Relaxed structures: I41md NbAs(101) on F-43m ScNiSb(110)

5 cells of NbAs(101) on 4 of ScNiSb(110), with [15-1] along [1-1-1]; the film is strained by −0.6% and −0.7% in the plane and +0.8% along its normal. The learned potential PET-MAD placed the film on the substrate, for up to three pairs of terminations. DFT then relaxed up to 6 Å on each side of the interface, with the rest of the substrate held and the rest of the film rigid, and the same atoms of each slab alone.

The interface (40 As, 40 Nb, 44 Ni, 44 Sb and 44 Sc atoms), relaxed in r2SCAN+rVV10:
212
Lattice="8.5783 6.0657 0 -8.5783 6.0657 0 0 0 50.4" pbc="T T F"
Sb 0 3.015 7.231
Sb -4.289 9.081 7.231
Sb 0 9.081 7.231
Sb 4.29 9.081 7.231
Sc -4.288 6.031 7.433
Sc 0.001 6.031 7.433
Sc 4.29 6.031 7.433
Sc 0.001 12.096 7.433
Ni -2.145 4.454 7.533
Ni 2.144 4.454 7.533
Ni -2.145 10.52 7.533
Ni 2.144 10.52 7.533
Ni 0 1.508 9.528
Sc -2.142 3.027 9.483
Sc 2.147 3.027 9.483
Sb -6.434 6.076 9.513
Sb -2.145 6.076 9.513
Sb 2.144 6.076 9.513
Sb 6.433 6.076 9.513
Ni -4.289 7.574 9.528
Ni 0 7.574 9.528
Ni 4.289 7.574 9.528
Sc -2.142 9.093 9.483
Sc 2.147 9.093 9.483
Sc 0.002 0.001 11.648
Sb -4.29 3.034 11.646
Sb -0.001 3.034 11.646
Sb 4.288 3.034 11.646
Ni -2.145 4.547 11.648
Ni 2.144 4.547 11.648
Sc -4.287 6.067 11.648
Sc 0.002 6.067 11.648
Sc 4.291 6.067 11.648
Sb -0.001 9.1 11.646
Ni -2.145 10.612 11.648
Ni 2.144 10.612 11.648
Ni 0 1.516 13.774
Sc -2.145 3.033 13.774
Sc 2.145 3.033 13.774
Sb -6.434 6.066 13.774
Sb -2.145 6.066 13.774
Sb 2.145 6.066 13.774
Sb 6.434 6.066 13.774
Ni -4.289 7.582 13.774
Ni 0 7.582 13.774
Ni 4.289 7.582 13.774
Sc -2.145 9.099 13.774
Sc 2.145 9.099 13.774
Sc 0 0 15.919
Sb -4.289 3.033 15.919
Sb 0 3.033 15.919
Sb 4.289 3.033 15.919
Ni -6.434 4.549 15.919
Ni -2.145 4.549 15.919
Ni 2.145 4.549 15.919
Ni 6.434 4.549 15.919
Sc -4.289 6.066 15.919
Sc 0 6.066 15.919
Sc 4.289 6.066 15.919
Sb 0 9.099 15.919
Ni 0 1.516 18.063
Sc -2.145 3.033 18.063
Sc 2.145 3.033 18.063
Sb -6.434 6.066 18.063
Sb -2.145 6.066 18.063
Sb 2.145 6.066 18.063
Sb 6.434 6.066 18.063
Ni -4.289 7.582 18.063
Ni 0 7.582 18.063
Ni 4.289 7.582 18.063
Sc -2.145 9.099 18.063
Sc 2.145 9.099 18.063
Sc 0 0 20.208
Sb -4.289 3.033 20.208
Sb 0 3.033 20.208
Sb 4.289 3.033 20.208
Ni -6.434 4.549 20.208
Ni -2.145 4.549 20.208
Ni 2.145 4.549 20.208
Ni 6.434 4.549 20.208
Sc -4.289 6.066 20.208
Sc 0 6.066 20.208
Sc 4.289 6.066 20.208
Sb 0 9.099 20.208
Ni 0 1.516 22.352
Sc -2.145 3.033 22.352
Sc 2.145 3.033 22.352
Sb -6.434 6.066 22.352
Sb -2.145 6.066 22.352
Sb 2.145 6.066 22.352
Sb 6.434 6.066 22.352
Ni -4.289 7.582 22.352
Ni 0 7.582 22.352
Ni 4.289 7.582 22.352
Sc -2.145 9.099 22.352
Sc 2.145 9.099 22.352
Sc -4.271 6.053 24.419
Sc -0.019 6.053 24.419
Sb -0.004 3.016 24.525
Sb 4.28 3.042 24.507
Ni -2.145 4.507 24.465
Ni 2.134 4.52 24.462
Ni 6.433 4.551 24.529
Sc 4.317 6.051 24.498
Sc 8.55 6.052 24.498
Sb 0.008 9.108 24.507
Sb 4.292 9.082 24.526
Ni 2.154 10.585 24.462
Sb -6.336 6.134 26.458
Sb -2.145 6.133 26.464
Sb 2.045 6.134 26.457
Ni 0 1.476 26.619
Ni 4.287 7.542 26.619
Ni -4.264 7.62 26.604
Ni -0.027 7.619 26.604
Sc -2.145 3.046 26.746
Sc -2.145 9.18 26.69
Sc 2.126 3.095 26.765
Sb 6.433 6.06 26.78
Sc 2.161 9.161 26.765
Sc -4.125 5.732 28.546
Sc -0.166 5.732 28.546
Sc -8.005 5.762 28.651
Sc 3.713 5.762 28.651
Sb -4.231 8.92 28.848
Sb -0.061 8.919 28.847
Sb -0.042 2.679 28.907
Sb 4.328 8.745 28.907
Ni 6.432 4.658 29.105
Ni -2.146 3.74 29.722
Ni 2.092 3.58 29.837
Ni 2.194 9.644 29.839
As -2.146 5.886 30.503
As -5.778 5.755 30.576
As 1.486 5.755 30.576
As 4.889 5.682 30.882
As 7.974 5.683 30.882
Nb -2.147 1.651 31.204
Nb 1.203 1.547 31.287
Nb -3.96 7.579 31.304
Nb -0.332 7.579 31.304
Nb 3.083 7.612 31.288
Nb -3.885 4.348 31.915
Nb -0.407 4.348 31.915
Nb 3.058 4.307 32.105
Nb 1.227 10.373 32.105
Nb -2.147 10.288 32.197
As -2.146 7.934 33.136
As -0.46 2.011 33.154
As -5.62 8.003 33.172
As 1.327 8.003 33.172
As 4.745 8.076 33.155
As -5.58 4.74 33.948
As -2.146 4.739 33.889
As 1.287 4.74 33.948
As 4.727 4.731 34.06
As -0.442 10.797 34.06
Nb -7.307 6.62 34.566
Nb -3.867 6.591 34.557
Nb -0.426 6.591 34.557
Nb 3.014 6.62 34.566
Nb 6.432 6.641 34.573
Nb 2.985 3.335 35.387
Nb -3.852 3.354 35.37
Nb -0.44 3.354 35.37
Nb -2.146 9.377 35.39
Nb 1.301 9.401 35.387
As -0.431 0.977 36.495
As -5.578 7.043 36.495
As -2.147 7.043 36.495
As 1.284 7.043 36.495
As 4.715 7.043 36.495
As -2.146 3.766 37.317
As 1.285 3.766 37.317
As 4.716 3.766 37.317
As -0.43 9.832 37.317
As 3.001 9.832 37.317
Nb -7.294 5.644 37.894
Nb -3.862 5.644 37.894
Nb -0.431 5.644 37.894
Nb 3 5.644 37.894
Nb 6.432 5.644 37.894
Nb -0.43 2.366 38.726
Nb 3.001 2.366 38.726
Nb -2.146 8.432 38.726
Nb 1.286 8.432 38.726
Nb 4.717 8.432 38.726
As -5.581 6.047 39.803
As -2.15 6.047 39.803
As 1.282 6.047 39.803
As 4.713 6.047 39.803
As 8.144 6.047 39.803
As -2.145 2.772 40.71
As 1.286 2.772 40.71
As -3.861 8.838 40.71
As -0.429 8.838 40.71
As 3.002 8.838 40.71
Nb -3.862 4.703 41.269
Nb -0.431 4.703 41.269
Nb 3 4.703 41.269
Nb 6.431 4.703 41.269
Nb 1.285 10.769 41.269
Nb -0.428 1.246 41.956
Nb -5.575 7.312 41.956
Nb -2.144 7.312 41.956
Nb 1.288 7.312 41.956
Nb 4.719 7.312 41.956
As -5.593 5.163 43.238
As -2.162 5.163 43.238
As 1.269 5.163 43.238
As 4.701 5.163 43.238
As -0.446 11.228 43.238

The strained slab of I41md NbAs(101) alone (40 As and 40 Nb atoms), relaxed in r2SCAN+rVV10:
80
Lattice="8.5783 6.0657 0 -8.5783 6.0657 0 0 0 25.6" pbc="T T F"
As -5.581 5.666 6.537
As -2.149 5.666 6.537
As 1.282 5.666 6.537
As 4.713 5.666 6.537
As -0.434 11.732 6.537
Nb 1.282 1.423 7.168
Nb -3.865 7.489 7.168
Nb -0.434 7.489 7.168
Nb 2.998 7.489 7.168
Nb 6.429 7.489 7.168
Nb -3.865 4.288 7.91
Nb -0.434 4.288 7.91
Nb 2.998 4.288 7.91
Nb -2.149 10.353 7.91
Nb 1.282 10.354 7.91
As -0.434 1.922 8.998
As -5.581 7.987 8.998
As -2.15 7.987 8.998
As 1.282 7.987 8.998
As 4.713 7.987 8.998
As -5.58 4.696 9.839
As -2.149 4.696 9.839
As 1.282 4.696 9.839
As 4.713 4.696 9.839
As -0.434 10.762 9.839
Nb -7.296 6.579 10.391
Nb -3.865 6.579 10.391
Nb -0.434 6.579 10.391
Nb 2.998 6.579 10.391
Nb 6.429 6.579 10.391
Nb -3.865 3.292 11.219
Nb -0.433 3.292 11.219
Nb 2.998 3.292 11.219
Nb -2.149 9.357 11.219
Nb 1.282 9.357 11.219
As -0.434 0.931 12.334
As -5.581 6.997 12.334
As -2.15 6.997 12.334
As 1.281 6.997 12.334
As 4.713 6.997 12.334
As -2.149 3.72 13.156
As 1.282 3.72 13.156
As 4.714 3.72 13.156
As -0.433 9.786 13.156
As 2.998 9.786 13.156
Nb -7.296 5.598 13.732
Nb -3.865 5.598 13.732
Nb -0.434 5.598 13.732
Nb 2.998 5.598 13.732
Nb 6.429 5.598 13.732
Nb -0.433 2.321 14.564
Nb 2.998 2.321 14.564
Nb -2.148 8.386 14.564
Nb 1.283 8.386 14.564
Nb 4.714 8.386 14.564
As -5.584 6.001 15.641
As -2.152 6.001 15.641
As 1.279 6.001 15.641
As 4.71 6.001 15.641
As 8.141 6.001 15.641
As -2.148 2.726 16.548
As 1.284 2.726 16.548
As -3.863 8.792 16.548
As -0.432 8.792 16.548
As 2.999 8.792 16.548
Nb -3.865 4.657 17.108
Nb -0.434 4.657 17.108
Nb 2.997 4.657 17.108
Nb 6.429 4.657 17.108
Nb 1.282 10.723 17.108
Nb -0.431 1.2 17.794
Nb -5.578 7.266 17.794
Nb -2.146 7.266 17.794
Nb 1.285 7.266 17.794
Nb 4.716 7.266 17.794
As -5.596 5.117 19.076
As -2.165 5.117 19.076
As 1.267 5.117 19.076
As 4.698 5.117 19.076
As -0.449 11.183 19.076

The interface (40 As, 40 Nb, 44 Ni, 44 Sb and 44 Sc atoms), relaxed in r2SCAN+rVV10:
212
Lattice="8.5783 6.0657 0 -8.5783 6.0657 0 0 0 50.4" pbc="T T F"
Sb 0 3.015 7.527
Sb -4.289 9.081 7.527
Sb 0 9.081 7.527
Sb 4.29 9.081 7.527
Sc -4.288 6.031 7.73
Sc 0.001 6.031 7.73
Sc 4.29 6.031 7.73
Sc 0.001 12.096 7.73
Ni -2.145 4.454 7.83
Ni 2.144 4.454 7.83
Ni -2.145 10.52 7.83
Ni 2.144 10.52 7.83
Ni 0 1.508 9.824
Sc -2.142 3.027 9.78
Sc 2.147 3.027 9.78
Sb -6.434 6.076 9.809
Sb -2.145 6.076 9.809
Sb 2.144 6.076 9.809
Sb 6.433 6.076 9.809
Ni -4.289 7.574 9.824
Ni 0 7.574 9.824
Ni 4.289 7.574 9.824
Sc -2.142 9.093 9.78
Sc 2.147 9.093 9.78
Sc 0.002 0.001 11.944
Sb -4.29 3.034 11.943
Sb -0.001 3.034 11.943
Sb 4.288 3.034 11.943
Ni -2.145 4.547 11.945
Ni 2.144 4.547 11.945
Sc -4.287 6.067 11.944
Sc 0.002 6.067 11.944
Sc 4.291 6.067 11.944
Sb -0.001 9.1 11.943
Ni -2.145 10.612 11.945
Ni 2.144 10.612 11.945
Ni 0 1.516 14.071
Sc -2.145 3.033 14.071
Sc 2.145 3.033 14.071
Sb -6.434 6.066 14.071
Sb -2.145 6.066 14.071
Sb 2.145 6.066 14.071
Sb 6.434 6.066 14.071
Ni -4.289 7.582 14.071
Ni 0 7.582 14.071
Ni 4.289 7.582 14.071
Sc -2.145 9.099 14.071
Sc 2.145 9.099 14.071
Sc 0 0 16.215
Sb -4.289 3.033 16.215
Sb 0 3.033 16.215
Sb 4.289 3.033 16.215
Ni -6.434 4.549 16.215
Ni -2.145 4.549 16.215
Ni 2.145 4.549 16.215
Ni 6.434 4.549 16.215
Sc -4.289 6.066 16.215
Sc 0 6.066 16.215
Sc 4.289 6.066 16.215
Sb 0 9.099 16.215
Ni 0 1.516 18.36
Sc -2.145 3.033 18.36
Sc 2.145 3.033 18.36
Sb -6.434 6.066 18.36
Sb -2.145 6.066 18.36
Sb 2.145 6.066 18.36
Sb 6.434 6.066 18.36
Ni -4.289 7.582 18.36
Ni 0 7.582 18.36
Ni 4.289 7.582 18.36
Sc -2.145 9.099 18.36
Sc 2.145 9.099 18.36
Sc 0 0 20.504
Sb -4.289 3.033 20.504
Sb 0 3.033 20.504
Sb 4.289 3.033 20.504
Ni -6.434 4.549 20.504
Ni -2.145 4.549 20.504
Ni 2.145 4.549 20.504
Ni 6.434 4.549 20.504
Sc -4.289 6.066 20.504
Sc 0 6.066 20.504
Sc 4.289 6.066 20.504
Sb 0 9.099 20.504
Ni 0 1.516 22.649
Sc -2.145 3.033 22.649
Sc 2.145 3.033 22.649
Sb -6.434 6.066 22.649
Sb -2.145 6.066 22.649
Sb 2.145 6.066 22.649
Sb 6.434 6.066 22.649
Ni -4.289 7.582 22.649
Ni 0 7.582 22.649
Ni 4.289 7.582 22.649
Sc -2.145 9.099 22.649
Sc 2.145 9.099 22.649
Sb 0 3.026 24.739
Ni -6.43 4.561 24.812
Ni -2.143 4.561 24.765
Ni 2.144 4.561 24.765
Ni 6.43 4.562 24.809
Sc -4.283 6.066 24.807
Sc 0 6.076 24.786
Sc 4.284 6.068 24.806
Sb -4.27 9.102 24.769
Sb 0.001 9.107 24.787
Sb 4.269 9.102 24.772
Sc 0 12.109 24.82
Sc -2.124 3.004 26.797
Sc 2.127 3.001 26.794
Ni 0 1.461 26.889
Sb -2.094 6.097 26.949
Sb 2.099 6.097 26.946
Ni -4.258 7.589 26.915
Ni 0 7.614 26.893
Ni 4.258 7.592 26.916
Sc -2.139 9.137 26.945
Sb -6.373 6.074 27.038
Sb 6.371 6.077 27.036
Sc 2.136 9.137 26.958
Sb 0.004 3.181 28.741
Sb -4.148 3.202 28.818
Sb 4.156 3.206 28.812
Sb -0.012 9.27 28.906
Ni -2.034 4.548 28.992
Ni 2.045 4.545 28.985
Sc 0.002 12.081 29.154
Ni -6.136 4.681 29.27
Ni 6.144 4.679 29.254
Sc -4.045 6.2 29.263
Sc 4.034 6.207 29.278
Sc 0.01 6.252 29.278
As 1.741 7.744 30.902
As -1.677 7.762 30.91
As 0.025 1.879 30.967
As -5.09 7.931 30.993
As 5.137 7.926 30.991
As -1.728 4.673 31.422
As 1.779 4.679 31.415
As 5.228 4.597 31.546
As -5.175 4.596 31.551
As 0.026 10.599 31.633
Nb -6.842 6.443 32.197
Nb 6.893 6.443 32.199
Nb -3.436 6.426 32.389
Nb 0.026 6.405 32.435
Nb 3.492 6.422 32.403
Nb 0.026 3.297 33.039
Nb -1.693 9.221 33.025
Nb 1.747 9.215 33.019
Nb -3.42 3.264 33.059
Nb 3.473 3.268 33.059
As 0.027 0.904 34.161
As -5.181 6.971 34.202
As 5.239 6.971 34.207
As -1.718 6.944 34.256
As 1.767 6.943 34.258
As -5.138 3.693 34.994
As -1.69 3.704 35.001
As 1.743 3.705 35.001
As 5.19 3.694 34.996
As 0.028 9.744 34.975
Nb -6.855 5.564 35.593
Nb -3.432 5.567 35.601
Nb 0.025 5.569 35.607
Nb 3.484 5.568 35.602
Nb 6.91 5.562 35.594
Nb 0.027 2.305 36.412
Nb -5.12 8.37 36.412
Nb -1.689 8.37 36.412
Nb 1.743 8.37 36.412
Nb 5.174 8.37 36.412
As -5.121 6.013 37.529
As -1.69 6.013 37.529
As 1.742 6.013 37.529
As 5.173 6.013 37.529
As 0.026 12.079 37.529
As -1.689 2.654 38.358
As 1.742 2.654 38.358
As -3.405 8.72 38.358
As 0.027 8.72 38.358
As 3.458 8.72 38.358
Nb -3.403 4.558 38.839
Nb 0.028 4.558 38.839
Nb 3.459 4.558 38.839
Nb -1.688 10.623 38.839
Nb 1.744 10.623 38.839
Nb 0.027 1.306 39.806
Nb -5.12 7.372 39.806
Nb -1.689 7.372 39.806
Nb 1.743 7.372 39.806
Nb 5.174 7.372 39.806
As -5.12 4.936 40.696
As -1.688 4.936 40.696
As 1.743 4.936 40.696
As 5.174 4.936 40.696
As 0.027 11.002 40.696
As -1.688 1.715 41.879
As 1.743 1.715 41.879
As -3.404 7.781 41.879
As 0.027 7.781 41.879
As 3.459 7.781 41.879
Nb -3.403 3.763 42.213
Nb 0.028 3.763 42.213
Nb 3.459 3.763 42.213
Nb -1.688 9.829 42.213
Nb 1.744 9.829 42.213
Nb -5.124 6.004 42.905
Nb -1.692 6.004 42.905
Nb 1.739 6.004 42.905
Nb 5.17 6.004 42.905
Nb 0.023 12.069 42.905

The strained slab of I41md NbAs(101) alone (40 As and 40 Nb atoms), relaxed in r2SCAN+rVV10:
80
Lattice="8.5783 6.0657 0 -8.5783 6.0657 0 0 0 25.6" pbc="T T F"
As 0.026 2.022 6.806
As -5.121 8.088 6.806
As -1.69 8.088 6.806
As 1.742 8.088 6.806
As 5.173 8.088 6.806
As -5.12 4.713 7.594
As -1.689 4.713 7.594
As 1.742 4.713 7.595
As 5.174 4.713 7.594
As 0.027 10.779 7.594
Nb -6.836 6.623 8.158
Nb -3.405 6.623 8.158
Nb 0.027 6.623 8.158
Nb 3.458 6.623 8.158
Nb 6.889 6.623 8.158
Nb -3.404 3.322 8.97
Nb 0.027 3.322 8.97
Nb 3.458 3.322 8.97
Nb -1.689 9.388 8.97
Nb 1.743 9.388 8.97
As 0.027 0.957 10.109
As -5.12 7.023 10.109
As -1.689 7.023 10.109
As 1.742 7.023 10.109
As 5.174 7.023 10.109
As -5.12 3.737 10.957
As -1.689 3.737 10.957
As 1.743 3.737 10.957
As 5.174 3.737 10.957
As 0.027 9.803 10.957
Nb -6.836 5.621 11.518
Nb -3.405 5.621 11.518
Nb 0.027 5.621 11.518
Nb 3.458 5.621 11.518
Nb 6.889 5.621 11.518
Nb 0.027 2.338 12.344
Nb -5.12 8.403 12.344
Nb -1.688 8.403 12.344
Nb 1.743 8.403 12.344
Nb 5.174 8.403 12.344
As -8.552 6.046 13.461
As -5.121 6.047 13.461
As -1.69 6.047 13.461
As 1.742 6.046 13.461
As 5.173 6.046 13.461
As -1.689 2.687 14.29
As 1.742 2.687 14.29
As -3.404 8.753 14.29
As 0.027 8.753 14.29
As 3.458 8.753 14.29
Nb -3.403 4.591 14.771
Nb 0.028 4.591 14.771
Nb 3.459 4.591 14.771
Nb -1.687 10.656 14.771
Nb 1.744 10.656 14.771
Nb 0.027 1.339 15.738
Nb -5.12 7.405 15.738
Nb -1.689 7.405 15.738
Nb 1.743 7.405 15.738
Nb 5.174 7.405 15.738
As -5.119 4.97 16.628
As -1.688 4.97 16.628
As 1.743 4.97 16.628
As 5.175 4.97 16.628
As 0.028 11.035 16.628
As -1.688 1.748 17.811
As 1.743 1.748 17.811
As -3.404 7.814 17.811
As 0.028 7.814 17.811
As 3.459 7.814 17.811
Nb -3.403 3.796 18.145
Nb 0.028 3.796 18.145
Nb 3.46 3.796 18.145
Nb -1.687 9.862 18.145
Nb 1.744 9.862 18.145
Nb -5.123 6.037 18.837
Nb -1.692 6.037 18.837
Nb 1.739 6.037 18.837
Nb 5.17 6.037 18.837
Nb 0.024 12.103 18.837
